Relaxed point defects in CaBi2Ta2O9 (Cmc21)

Each is one defect in a periodic cell, named by the atoms that it adds and removes. Nearby atoms may have rearranged, and its site needn't be the most stable one. Unless it was free, the lattice is the bulk crystal's, which may come from another functional.

Ta in place of one O atom (Bi16Ca8O71Ta17, charge -1), loosely relaxed in r2SCAN:
112
Lattice="0 0 -10.9812 0 -10.8693 -5.4906 -12.5506 2.7173 -5.4906" pbc="T T T"
O -10.757 -8.332 -20.613
Ta -9.979 -6.801 -19.347
Ca -12.527 -4.097 -19.215
O -10.378 -5.144 -18.373
O -10.798 -7.917 -17.904
O -11.022 -2.508 -17.912
O -6.506 -8.086 -17.777
O -12.546 -4.499 -16.85
Ta -10.522 -4.105 -16.664
O -8.714 -3.568 -16.748
O -12.514 0.955 -16.743
Ca -12.494 -6.821 -16.552
Bi -5.001 -9.618 -16.27
Bi -7.757 -6.998 -16.189
O -2.254 -8.381 -15.574
O -10.34 -5.705 -15.608
O -10.34 -0.31 -15.635
O -10.999 -8.384 -15.153
O -11.027 -2.918 -15.159
O -6.33 -5.575 -15.098
O -6.289 -2.835 -15.061
O -6.302 -8.221 -14.995
O -12.494 -6.414 -14.178
O -0.124 -9.087 -14.068
O -3.905 -4.511 -14.089
O -12.532 -0.861 -14.105
O -3.906 -9.968 -14.046
O -8.712 -7.276 -13.992
O -8.677 -1.803 -13.955
Ta -2.051 -9.478 -13.865
Ta -10.539 -6.786 -13.881
Ta -2.114 -4.079 -13.914
Ta -10.5 -1.384 -13.912
Ca -12.537 -4.085 -13.707
Ca -12.462 1.514 -13.741
Bi -5.097 -6.713 -13.569
Bi -7.555 -3.926 -13.564
Bi -4.989 -1.16 -13.536
Bi -8.015 1.399 -13.401
O -10.426 -5.149 -12.866
O -10.362 0.285 -12.907
O -2.267 -7.877 -12.806
O -2.167 -2.466 -12.848
O -11.002 -7.91 -12.365
O -6.208 -5.29 -12.415
O -1.615 -5.266 -12.426
O -11.029 -2.515 -12.412
O -6.347 -8.072 -12.252
O -6.305 -2.637 -12.301
O -6.215 0.02 -12.201
O -12.528 0.962 -11.424
O -8.672 -3.599 -11.282
O -12.511 -4.491 -11.244
O -3.867 -0.892 -11.171
O -8.66 1.588 -11.165
Ta -2.084 -6.801 -11.127
Ta -10.467 -4.069 -11.14
Ta -2.063 -1.349 -11.144
Ta -10.562 1.322 -11.137
Bi -8.104 -6.838 -10.991
O -3.912 -6.382 -11.012
Ca -0.021 -4.115 -11.001
Bi -5.11 -9.543 -10.754
Ca -12.507 -6.827 -10.849
Bi -5.146 -4.196 -10.807
Bi -7.507 -1.397 -10.848
O -10.475 -0.325 -10.151
O -2.083 -8.457 -10.108
O -10.278 -5.714 -10.09
O -2.156 -2.996 -10.139
O -6.634 -5.419 -9.758
O -1.442 -5.584 -9.707
O -1.541 -0.195 -9.665
O -10.945 -2.927 -9.638
O -6.35 -8.274 -9.463
O -6.32 -2.714 -9.544
O -6.266 -0.037 -9.524
O -3.855 -4.475 -8.497
O -3.829 -9.932 -8.403
Ta -1.988 -9.577 -8.433
Ta -1.967 -4.028 -8.432
O -8.677 -1.581 -8.377
Ta -10.541 -1.316 -8.395
Ta -6.962 -6.795 -8.302
Bi -4.136 -6.663 -8.316
Bi -5.001 -1.185 -8.06
Bi -7.802 -3.733 -8.013
Bi -7.574 1.455 -8.016
O -2.169 -2.434 -7.392
O -10.475 0.339 -7.415
O -1.9 -8.037 -7.278
O -1.476 -5.244 -6.966
O -1.565 0.198 -6.903
O -6.657 -5.344 -6.833
O -6.305 -2.629 -6.782
O -6.27 0.079 -6.784
O -3.816 -6.399 -6.028
O -8.667 1.746 -5.847
Ta -1.993 -6.827 -5.657
Ta -2.096 -1.371 -5.685
O -3.888 -0.929 -5.734
Ta -10.51 1.32 -5.645
Ca -0.016 -4.098 -5.458
Bi -5.176 -4.295 -5.447
Bi -7.526 -1.458 -5.276
O -2.118 -2.999 -4.651
O -1.547 -5.64 -4.192
O -1.507 -0.252 -4.18
O -6.213 -0.114 -4.072
O -0.028 -3.674 -3.086
Ca -0.011 -1.364 -2.697
O -1.46 0.129 -1.444

Ta in place of one O atom (Bi16Ca8O71Ta17, charge -3), loosely relaxed in r2SCAN:
112
Lattice="0 0 -10.9812 0 -10.8693 -5.4906 -12.5506 2.7173 -5.4906" pbc="T T T"
O -10.739 -8.332 -20.587
Ta -10.017 -6.767 -19.328
Ca -12.523 -4.128 -19.192
O -10.437 -5.13 -18.345
O -10.797 -7.932 -17.883
O -10.987 -2.502 -17.897
O -6.119 -7.945 -17.66
O -12.539 0.969 -16.738
Ta -10.512 -4.084 -16.638
O -8.71 -3.605 -16.634
Bi -7.785 -6.979 -16.477
Ca -12.487 -6.836 -16.54
Bi -5.027 -9.512 -16.294
O -2.185 -8.429 -15.596
O -10.346 -5.722 -15.612
O -10.393 -0.303 -15.63
O -10.998 -8.38 -15.153
O -11.105 -2.924 -15.16
O -6.281 -2.735 -15.071
O -6.297 -5.443 -15.049
O -6.236 -8.224 -14.948
O -12.527 -6.39 -14.159
O -0.077 -9.142 -14.033
O -3.864 -4.491 -13.974
O -8.764 -1.903 -13.991
O -3.889 -9.954 -13.944
Ta -2.058 -9.49 -13.864
O -8.738 -7.314 -13.889
Ta -10.514 -6.792 -13.887
Ta -2.067 -4.069 -13.897
Ta -10.543 -1.396 -13.911
Ca -12.478 1.488 -13.723
Bi -5.069 -6.641 -13.613
Bi -7.504 -3.932 -13.614
Bi -5.01 -1.131 -13.562
Bi -7.893 1.08 -13.577
O -2.208 -7.848 -12.856
O -10.42 -5.145 -12.87
O -2.118 -2.428 -12.867
O -10.451 0.256 -12.89
O -11.042 -7.922 -12.363
O -6.22 -5.321 -12.357
O -1.539 -5.232 -12.406
O -11.065 -2.528 -12.403
O -6.299 -2.608 -12.325
O -6.255 0.166 -12.307
O -6.342 -8.084 -12.235
O -12.542 0.981 -11.397
O -0.008 -7.229 -11.333
O -12.526 -4.522 -11.277
O -3.886 -0.921 -11.293
Ta -2.07 -6.799 -11.151
O -8.69 -3.579 -11.192
Ta -10.52 1.333 -11.159
O -8.63 1.599 -11.197
Bi -7.975 -6.842 -11.08
O -3.874 -6.348 -11.128
Ta -10.482 -4.082 -11.14
Ta -2.083 -1.354 -11.147
Ca -0.02 -4.095 -10.97
Bi -5.03 -9.523 -10.87
Ca -12.494 -6.837 -10.815
Bi -5.085 -4.23 -10.764
Bi -7.546 -1.444 -10.806
O -10.476 -0.321 -10.167
O -2.166 -8.423 -10.101
O -10.313 -5.715 -10.089
O -2.203 -2.999 -10.138
O -1.534 -5.631 -9.658
O -6.614 -5.334 -9.673
O -10.988 -2.941 -9.637
O -6.267 -2.687 -9.573
O -1.578 -0.218 -9.647
O -6.257 -0.032 -9.587
O -5.779 -8.073 -9.474
O -0.036 -3.608 -8.618
O -3.884 -4.532 -8.485
O -8.673 -1.546 -8.529
O -3.807 -9.978 -8.405
Ta -1.991 -9.554 -8.417
Ta -2.056 -4.057 -8.416
Ta -10.514 -1.321 -8.411
Ta -7.24 -6.982 -8.333
Ca -0.018 -6.794 -8.199
Bi -7.819 -4.056 -8.167
Ca -12.548 1.374 -8.178
Bi -4.481 -6.912 -8.086
Bi -5.049 -1.235 -8.11
Bi -7.553 1.481 -8.1
O -2.199 -2.438 -7.377
O -10.475 0.319 -7.397
O -2.03 -7.913 -7.347
O -1.525 -5.236 -6.929
O -1.578 0.201 -6.881
O -6.619 -5.314 -6.826
O -6.255 -2.629 -6.772
O -6.288 0.054 -6.843
O -3.831 -6.386 -5.783
O -8.67 1.725 -5.844
Ta -2.097 -1.374 -5.67
O -3.895 -0.968 -5.651
Ta -2.008 -6.815 -5.629
Ta -10.502 1.34 -5.646
Bi -5.165 -4.224 -5.459
Ca -0.012 -4.071 -5.463
Bi -7.525 -1.483 -5.397
O -2.115 -3.011 -4.645
O -1.518 -5.646 -4.159
O -1.512 -0.227 -4.166
O -6.302 0.048 -4.102
O -0.008 -3.644 -3.108
O -1.474 0.198 -1.407

Ta in place of one O atom (Bi16Ca8O71Ta17, charge +2, atomic moments summing to 0.7 μB), loosely relaxed in r2SCAN:
112
Lattice="0 0 -10.9812 0 -10.8693 -5.4906 -12.5506 2.7173 -5.4906" pbc="T T T"
O -10.91 -8.367 -20.653
O -12.418 -6.383 -19.581
Ta -10.5 -6.761 -19.414
O -10.214 -5.187 -18.383
O -10.861 -7.943 -17.918
O -11.003 -2.535 -17.943
O -6.425 -8.128 -17.77
O -12.487 -4.506 -16.885
O -8.689 -3.536 -16.749
Ta -10.489 -4.094 -16.64
Ca -12.515 -6.831 -16.498
Bi -5.028 -9.601 -16.275
Bi -7.774 -7.027 -16.014
O -10.386 -0.334 -15.662
O -2.105 -8.411 -15.584
O -10.305 -5.717 -15.623
O -10.977 -8.372 -15.176
O -10.989 -2.932 -15.162
O -6.308 -8.236 -14.966
O -6.363 -5.562 -15.039
O -6.251 -2.793 -15.022
O -12.485 -6.405 -14.146
O -3.929 -4.481 -14.144
O -3.892 -9.899 -13.959
O -8.686 -7.268 -13.955
Ta -2.087 -9.529 -13.912
Ta -10.54 -6.778 -13.878
Ta -2.121 -4.056 -13.929
O -8.644 -1.731 -13.948
Ta -10.482 -1.363 -13.922
Ca -0.002 -6.743 -13.735
Ca -12.536 -4.064 -13.739
Ca -12.524 1.407 -13.745
Bi -5.089 -6.721 -13.467
Bi -7.545 -3.913 -13.494
Bi -4.979 -1.168 -13.514
Bi -7.837 1.288 -13.396
O -2.096 -7.889 -12.889
O -10.385 -5.134 -12.89
O -2.214 -2.444 -12.874
O -10.384 0.294 -12.927
O -1.612 -5.248 -12.455
O -10.995 -7.928 -12.389
O -6.24 -5.299 -12.351
O -11.016 -2.501 -12.434
O -6.268 -2.615 -12.254
O -6.305 -8.134 -12.248
O -6.274 0.063 -12.224
O -12.538 0.948 -11.404
O -12.519 -4.46 -11.318
O -8.646 -3.595 -11.257
O -0.008 -1.789 -11.313
Ta -2.059 -6.82 -11.189
O -3.899 -6.457 -11.167
Ta -10.459 -4.039 -11.183
Ta -2.077 -1.359 -11.173
O -3.88 -0.858 -11.226
O -8.655 1.588 -11.189
Ta -10.547 1.31 -11.146
Ca -0.019 -4.136 -11.017
Bi -8.104 -6.944 -10.805
Bi -5.152 -4.212 -10.762
Bi -7.521 -1.405 -10.8
Bi -5.138 -9.513 -10.739
O -10.363 -5.696 -10.179
O -10.469 -0.334 -10.165
O -2.083 -8.442 -10.13
O -2.191 -2.982 -10.143
O -1.502 -5.623 -9.731
O -10.961 -2.922 -9.663
O -1.525 -0.169 -9.692
O -6.611 -5.433 -9.636
O -6.489 -8.204 -9.509
O -6.308 -2.708 -9.515
O -6.244 -0.034 -9.504
O -0.001 -3.636 -8.635
O -3.85 -4.553 -8.501
O -3.858 -9.879 -8.384
Ta -2.018 -9.569 -8.445
Ta -1.978 -4.028 -8.446
O -8.669 -1.578 -8.405
Ta -10.562 -1.322 -8.419
Bi -4.084 -6.713 -8.27
Ta -6.859 -6.726 -8.119
Bi -7.779 -3.613 -8.019
Bi -4.997 -1.21 -7.994
Bi -7.562 1.418 -7.978
O -2.172 -2.429 -7.415
O -10.471 0.329 -7.433
O -1.94 -7.985 -7.336
O -1.508 -5.245 -6.98
O -1.506 0.199 -6.957
O -6.64 -5.384 -6.809
O -6.298 -2.625 -6.771
O -6.27 0.059 -6.734
O -3.802 -6.459 -6.05
O -3.881 -0.91 -5.761
O -8.691 1.722 -5.766
Ta -1.95 -6.815 -5.66
Ta -2.083 -1.364 -5.7
Ta -10.545 1.292 -5.678
Ca -0.004 -9.529 -5.498
Ca -0.02 -4.093 -5.487
Bi -5.126 -4.277 -5.287
Bi -7.538 -1.447 -5.234
O -2.136 -2.981 -4.664
O -1.565 -5.622 -4.204
O -1.522 -0.217 -4.207
O -6.282 -0.039 -3.984
O -0.037 -3.675 -3.095
Ca -0.014 -1.35 -2.741
O -1.482 0.144 -1.474

Ta in place of one O atom (Bi16Ca8O71Ta17, charge +4, atomic moments summing to 0.6 μB), loosely relaxed in r2SCAN:
112
Lattice="0 0 -10.9812 0 -10.8693 -5.4906 -12.5506 2.7173 -5.4906" pbc="T T T"
O -10.882 -8.333 -20.641
O -12.475 -6.345 -19.587
Ta -10.605 -6.708 -19.399
O -10.275 -5.148 -18.364
O -6.565 -8.14 -17.886
O -10.856 -7.913 -17.914
O -11.007 -2.513 -17.92
O -12.497 -4.492 -16.853
O -8.687 -3.531 -16.76
Ta -10.507 -4.085 -16.622
Ca -12.525 -6.83 -16.472
Bi -4.987 -9.667 -16.248
Bi -7.782 -7.046 -15.993
O -2.148 -8.401 -15.578
O -10.289 -5.698 -15.597
O -10.369 -0.292 -15.63
O -10.946 -8.345 -15.173
O -10.973 -2.907 -15.143
O -6.297 -8.261 -15.006
O -6.35 -5.561 -15.041
O -6.259 -2.782 -15.024
O -12.492 -6.391 -14.122
O -3.95 -4.493 -14.073
O -3.927 -9.91 -14.005
Ta -2.118 -9.516 -13.902
O -8.65 -7.238 -13.871
Ta -10.545 -6.775 -13.867
Ta -2.13 -4.045 -13.912
O -8.618 -1.673 -13.917
Ta -10.488 -1.353 -13.895
Ca -0.023 -6.688 -13.712
Ca -12.53 -4.052 -13.72
Ca -12.523 1.416 -13.742
Bi -5.044 -6.685 -13.553
Bi -7.568 -3.896 -13.518
Bi -4.956 -1.233 -13.503
Bi -7.751 1.133 -13.455
O -2.136 -7.878 -12.874
O -10.383 -5.144 -12.857
O -2.218 -2.436 -12.859
O -10.391 0.307 -12.907
O -11.009 -7.924 -12.388
O -1.611 -5.238 -12.442
O -10.991 -2.501 -12.413
O -6.308 -8.143 -12.337
O -6.316 -5.404 -12.333
O -6.249 -2.665 -12.262
O -6.29 0.024 -12.254
O -12.52 -4.465 -11.29
O -8.631 -3.612 -11.258
O -0.003 -1.757 -11.293
Bi -7.814 -7.034 -11.215
Ta -2.063 -6.801 -11.182
Ta -2.064 -1.353 -11.16
O -3.895 -0.87 -11.225
O -8.638 1.58 -11.152
O -3.906 -6.424 -11.119
Ta -10.449 -4.063 -11.148
Ta -10.514 1.318 -11.143
Ca -0.015 -4.107 -11.001
Bi -5.127 -4.231 -10.771
Bi -7.549 -1.472 -10.799
Bi -5.055 -9.648 -10.73
O -2.105 -8.419 -10.111
O -10.284 -5.7 -10.12
O -2.18 -2.968 -10.125
O -10.484 -0.314 -10.146
O -1.506 -5.607 -9.714
O -1.539 -0.148 -9.687
O -6.668 -8.166 -9.567
O -6.556 -5.471 -9.641
O -10.949 -2.921 -9.648
O -6.307 -2.74 -9.509
O -6.23 -0.088 -9.518
O 0.001 -3.624 -8.606
O -3.875 -9.88 -8.462
O -3.864 -4.527 -8.51
Ta -2.019 -9.569 -8.446
Ta -1.975 -4.016 -8.431
O -8.661 -1.592 -8.411
Ta -10.574 -1.315 -8.404
Bi -3.976 -6.692 -8.269
Ta -6.814 -6.7 -8.173
Bi -7.554 1.313 -8.067
Bi -7.815 -3.624 -8.004
Bi -4.995 -1.265 -8.017
O -2.198 -2.418 -7.39
O -10.485 0.322 -7.413
O -1.976 -7.981 -7.328
O -1.514 -5.241 -6.971
O -1.52 0.219 -6.957
O -6.586 -5.405 -6.806
O -6.305 -2.644 -6.772
O -6.253 0.042 -6.757
O -3.813 -6.433 -6.041
O -0.001 -1.736 -5.893
O -8.675 1.72 -5.875
Ta -2.065 -1.352 -5.687
O -3.874 -0.809 -5.7
Ta -10.529 1.323 -5.665
Ta -1.958 -6.807 -5.641
Ca -0.029 -9.531 -5.522
Ca -0.013 -4.082 -5.482
Bi -5.131 -4.276 -5.313
Bi -7.569 -1.486 -5.254
O -2.176 -2.959 -4.642
O -1.592 -5.606 -4.195
O -1.5 -0.199 -4.2
O -6.297 -0.038 -3.962
O -0.047 -3.685 -3.091
Ca -0.001 -1.347 -2.738
O -1.51 0.15 -1.468

Ta in place of one O atom (Bi16Ca8O71Ta17, charge +6, atomic moments summing to 0.8 μB), loosely relaxed in r2SCAN:
112
Lattice="0 0 -10.9812 0 -10.8693 -5.4906 -12.5506 2.7173 -5.4906" pbc="T T T"
O -10.975 -8.331 -20.672
O -12.517 -6.365 -19.562
Ta -10.586 -6.748 -19.413
Ca -12.529 -4.005 -19.218
O -6.298 -8.333 -18.546
O -10.313 -5.149 -18.373
O -10.942 -7.937 -17.924
O -11.001 -2.509 -17.935
O -12.497 -4.483 -16.836
O -8.682 -3.5 -16.783
O -12.545 0.95 -16.828
Ta -10.499 -4.086 -16.644
Ca -12.535 -6.825 -16.536
Ca -12.546 -1.39 -16.497
Bi -4.924 -9.736 -16.17
Bi -7.753 -6.974 -15.829
O -2.162 -8.419 -15.614
O -10.219 -5.689 -15.609
O -10.35 -0.271 -15.627
O -10.868 -8.323 -15.184
O -10.95 -2.902 -15.156
O -6.299 -8.302 -14.97
O -6.318 -5.539 -14.991
O -6.217 -2.739 -15.011
O -12.49 -6.356 -14.168
O -3.903 -9.957 -14.054
O -3.923 -4.521 -14.086
O -12.543 -0.925 -14.109
Ta -2.071 -9.523 -13.916
Ta -10.597 -6.74 -13.89
Ta -2.088 -4.05 -13.906
O -8.586 -1.606 -13.883
Ta -10.484 -1.357 -13.912
O -8.603 -7.113 -13.779
Ca -12.536 -4.013 -13.732
Ca -12.519 1.412 -13.749
Bi -4.964 -6.717 -13.457
Bi -7.557 -3.84 -13.544
Bi -4.935 -1.231 -13.463
Bi -7.81 0.972 -13.4
O -2.14 -7.884 -12.894
O -10.408 -5.13 -12.875
O -2.216 -2.43 -12.885
O -10.408 0.302 -12.912
O -1.564 -5.233 -12.453
O -10.984 -7.909 -12.415
O -6.331 -5.385 -12.361
O -10.973 -2.5 -12.426
O -6.326 -8.101 -12.233
O -6.212 -2.702 -12.244
O -6.331 -0.05 -12.204
Bi -7.92 -6.844 -11.491
O -12.534 0.967 -11.357
O -3.883 -6.392 -11.273
O -12.54 -4.463 -11.332
O -8.614 -3.711 -11.274
O -8.6 1.624 -11.325
Ta -2.036 -6.809 -11.201
Ta -10.456 -4.055 -11.157
Ta -2.021 -1.365 -11.17
O -3.873 -0.87 -11.238
Ta -10.483 1.337 -11.165
Ca -12.533 -1.38 -10.983
Bi -5.087 -4.29 -10.782
Bi -7.521 -1.547 -10.779
Bi -4.834 -9.805 -10.745
O -2.142 -8.425 -10.139
O -10.389 -5.695 -10.142
O -2.174 -2.974 -10.14
O -10.417 -0.277 -10.137
O -6.397 -5.889 -9.776
O -1.547 -5.624 -9.71
O -10.934 -2.894 -9.672
O -1.527 -0.166 -9.703
O -6.302 -2.872 -9.5
O -6.214 -0.173 -9.489
O -8.633 -7.228 -8.565
O -3.833 -9.954 -8.533
Ta -1.999 -9.576 -8.458
O -3.859 -4.533 -8.512
Ta -1.969 -4.014 -8.435
O -8.641 -1.631 -8.366
Ta -10.567 -1.297 -8.403
Bi -3.943 -6.689 -8.217
Ca -12.513 1.377 -8.236
Ta -6.878 -6.642 -8.108
Bi -4.96 -1.363 -8.046
Bi -7.478 1.278 -7.977
Bi -7.852 -3.602 -7.941
O -2.036 -7.935 -7.392
O -2.184 -2.414 -7.394
O -10.437 0.332 -7.409
O -1.52 -5.231 -6.977
O -1.545 0.203 -6.957
O -6.301 -2.656 -6.77
O -6.153 0.012 -6.765
O -6.6 -5.468 -6.712
O -3.808 -6.406 -6.03
O -8.653 1.807 -5.805
Ta -1.994 -1.386 -5.682
O -3.843 -0.834 -5.664
Ta -10.498 1.341 -5.663
Ta -1.94 -6.809 -5.63
Ca -0.001 -9.534 -5.491
Bi -7.506 -1.443 -5.257
Bi -5.039 -4.277 -5.221
O -2.166 -2.987 -4.656
O -1.561 -5.617 -4.194
O -1.458 -0.194 -4.216
O -6.249 0.033 -3.987
O -0.021 -3.664 -3.106
O -1.485 0.177 -1.477

Ta in place of one O atom (Bi16Ca8O71Ta17, charge +8, atomic moments summing to 0.9 μB), loosely relaxed in r2SCAN:
112
Lattice="0 0 -10.9812 0 -10.8693 -5.4906 -12.5506 2.7173 -5.4906" pbc="T T T"
O -11.075 -8.387 -20.723
Ta -10.534 -6.918 -19.534
O -12.408 -6.328 -19.519
O -9.244 -5.67 -18.557
O -6.517 -7.977 -18.391
O -10.891 -2.658 -18.012
O -10.913 -7.944 -17.941
O -12.343 -4.546 -16.953
O -8.628 -3.492 -16.761
Ca -12.533 -6.831 -16.557
Ta -10.483 -4.044 -16.545
Bi -4.896 -9.713 -16.143
Bi -7.753 -6.963 -15.847
O -2.114 -8.434 -15.631
O -10.185 -5.722 -15.646
O -10.39 -0.307 -15.647
O -10.947 -8.319 -15.185
O -10.925 -2.943 -15.133
O -6.288 -8.274 -14.962
O -6.341 -5.493 -14.993
O -6.191 -2.674 -14.948
O -12.505 -6.318 -14.137
O -12.548 -0.974 -14.104
O -3.862 -9.937 -13.998
O -3.954 -4.512 -14.023
Ta -2.022 -9.514 -13.92
Ta -10.61 -6.748 -13.902
Ta -2.136 -4.043 -13.891
O -8.588 -1.567 -13.893
Ta -10.487 -1.302 -13.876
O -8.627 -7.168 -13.823
Ca -0.048 -6.689 -13.773
Bi -5.012 -6.701 -13.502
Bi -7.515 -3.807 -13.495
Bi -4.894 -1.179 -13.393
Bi -7.78 1.063 -13.36
O -2.084 -7.873 -12.91
O -10.389 -5.143 -12.876
O -2.24 -2.417 -12.876
O -10.404 0.334 -12.91
O -1.563 -5.241 -12.453
O -10.986 -7.927 -12.431
O -10.969 -2.5 -12.439
O -6.35 -5.404 -12.319
O -6.334 -8.122 -12.24
O -6.157 -2.672 -12.178
O -6.27 0.051 -12.178
Bi -7.966 -6.942 -11.501
O -0.031 -1.793 -11.375
O -8.618 -3.659 -11.267
O -8.622 1.66 -11.252
Ta -2.073 -6.801 -11.216
O -3.895 -6.434 -11.227
Ta -10.436 -4.058 -11.182
Ta -2.023 -1.369 -11.158
O -3.862 -0.835 -11.237
Ta -10.496 1.353 -11.141
Ca -0.002 -4.119 -11.028
Bi -4.841 -9.706 -10.788
Bi -7.484 -1.522 -10.753
Bi -5.143 -4.387 -10.706
O -2.092 -8.417 -10.177
O -10.42 -0.293 -10.153
O -10.378 -5.685 -10.133
O -2.215 -2.967 -10.108
O -6.541 -5.937 -9.653
O -1.487 -5.643 -9.746
O -10.979 -2.9 -9.714
O -1.5 -0.155 -9.709
O -6.155 -0.177 -9.476
O -6.341 -2.927 -9.438
O -8.678 -7.69 -8.994
O -3.861 -9.837 -8.505
Ta -2.012 -9.555 -8.476
O -3.826 -4.758 -8.503
Ta -10.595 -1.342 -8.457
Ta -2.008 -4.078 -8.446
O -8.624 -1.575 -8.384
Ca -0.019 -1.358 -8.259
Ca -0.006 -6.711 -8.217
Ta -7.44 -6.473 -8.105
Bi -4.193 -6.863 -7.999
Bi -4.833 -1.241 -7.961
Bi -7.479 1.254 -8.028
Bi -7.712 -3.437 -7.774
O -2.179 -7.795 -7.498
O -2.213 -2.471 -7.376
O -10.502 0.271 -7.428
O -1.54 -5.236 -6.951
O -1.511 0.18 -6.986
O -6.522 -5.286 -6.885
O -6.132 0.076 -6.761
O -6.191 -2.529 -6.649
O -0.023 -7.193 -5.867
O -3.886 -6.451 -5.925
O -0.001 -1.752 -5.857
O -8.688 1.716 -5.918
Ta -2 -1.389 -5.694
O -3.835 -0.768 -5.745
Ta -10.524 1.279 -5.733
Ta -1.949 -6.797 -5.632
Ca -0.002 -9.532 -5.52
Ca -0.013 -4.102 -5.507
Bi -5.059 -4.205 -5.203
Bi -7.47 -1.319 -5.137
O -2.181 -2.96 -4.618
O -1.623 -5.602 -4.204
O -1.513 -0.172 -4.22
O -6.24 0.157 -3.971
O -0.027 -3.716 -3.084
Ca -0.021 -1.361 -2.772
O -1.518 0.22 -1.484

Ta in place of one O atom (Bi16Ca8O71Ta17, charge -2, atomic moments summing to 0.7 μB), loosely relaxed in r2SCAN:
112
Lattice="0 0 -10.9812 0 -10.8693 -5.4906 -12.5506 2.7173 -5.4906" pbc="T T T"
O -10.741 -8.34 -20.591
Ta -10.04 -6.802 -19.329
Ca -12.518 -4.125 -19.202
O -10.388 -5.157 -18.352
O -10.81 -7.95 -17.888
O -11.004 -2.513 -17.912
O -6.182 -7.957 -17.717
O -12.548 -4.51 -16.839
O -8.722 -3.55 -16.672
O -12.536 0.959 -16.742
Ta -10.509 -4.092 -16.648
Bi -7.807 -6.974 -16.472
Ca -12.489 -6.834 -16.542
Bi -5.011 -9.509 -16.291
O -2.176 -8.431 -15.593
O -10.325 -5.72 -15.614
O -10.381 -0.31 -15.641
O -10.992 -8.389 -15.158
O -11.086 -2.932 -15.163
O -6.276 -2.745 -15.083
O -6.243 -8.222 -14.964
O -6.321 -5.46 -15.038
O -12.513 -6.402 -14.168
O -3.878 -9.965 -13.951
O -0.06 -9.141 -14.033
O -3.882 -4.493 -14.005
O -8.737 -1.863 -14.007
Ta -2.037 -9.493 -13.866
O -8.735 -7.332 -13.913
Ta -10.509 -6.795 -13.888
Ta -2.086 -4.074 -13.903
Ta -10.543 -1.401 -13.916
Ca -12.481 1.467 -13.733
Bi -5.088 -6.656 -13.605
Bi -7.51 -3.914 -13.587
Bi -4.988 -1.121 -13.554
Bi -7.926 1.123 -13.507
O -2.207 -7.858 -12.851
O -10.413 -5.152 -12.866
O -2.129 -2.437 -12.867
O -10.417 0.263 -12.908
O -11.035 -7.925 -12.366
O -1.562 -5.238 -12.41
O -11.052 -2.53 -12.41
O -6.238 -5.33 -12.339
O -6.284 -2.599 -12.306
O -6.24 0.168 -12.29
O -6.352 -8.08 -12.237
O -12.531 0.956 -11.403
O -12.515 -4.513 -11.264
O -3.88 -0.906 -11.281
Ta -2.075 -6.802 -11.151
O -8.685 -3.547 -11.229
Ta -10.536 1.318 -11.153
O -8.631 1.588 -11.222
Bi -8.013 -6.854 -11.089
O -3.888 -6.368 -11.085
Ta -10.465 -4.085 -11.138
Ta -2.079 -1.361 -11.148
Ca -0.025 -4.108 -10.974
Bi -5.051 -9.52 -10.84
Ca -12.493 -6.837 -10.83
Bi -7.527 -1.405 -10.846
Bi -5.121 -4.267 -10.725
O -10.459 -0.336 -10.169
O -2.144 -8.427 -10.103
O -10.285 -5.713 -10.082
O -2.201 -3.002 -10.136
O -1.522 -5.636 -9.663
O -1.566 -0.218 -9.653
O -6.702 -5.301 -9.637
O -10.975 -2.942 -9.638
O -6.23 -0.031 -9.585
O -6.304 -2.677 -9.542
O -5.876 -8.1 -9.428
O -0.021 -3.616 -8.62
O -3.877 -4.545 -8.483
O -8.671 -1.566 -8.478
O -3.797 -9.985 -8.416
Ta -1.977 -9.562 -8.423
Ta -2.057 -4.067 -8.42
Ta -10.536 -1.323 -8.41
Ta -7.2 -6.895 -8.344
Ca -0.006 -6.799 -8.201
Bi -4.446 -6.957 -8.077
Bi -7.742 -3.769 -8.11
Bi -5.005 -1.171 -8.088
Bi -7.554 1.482 -8.099
O -2.188 -2.445 -7.382
O -10.474 0.32 -7.407
O -1.993 -7.932 -7.338
O -1.521 -5.246 -6.932
O -1.563 0.19 -6.891
O -6.698 -5.32 -6.843
O -6.314 -2.627 -6.801
O -6.272 0.068 -6.824
O -3.835 -6.413 -5.81
O -8.671 1.726 -5.848
Ta -2.095 -1.381 -5.678
O -3.895 -0.966 -5.684
Ta -10.505 1.329 -5.655
Ta -1.997 -6.82 -5.631
Ca -0.014 -4.091 -5.468
Bi -5.201 -4.267 -5.449
Bi -7.544 -1.445 -5.326
O -2.118 -3.011 -4.647
O -1.525 -5.647 -4.162
O -1.506 -0.234 -4.179
O -6.296 0.039 -4.073
O -0.009 -3.653 -3.109
Ca -0.002 -1.347 -2.692
O -1.466 0.184 -1.416
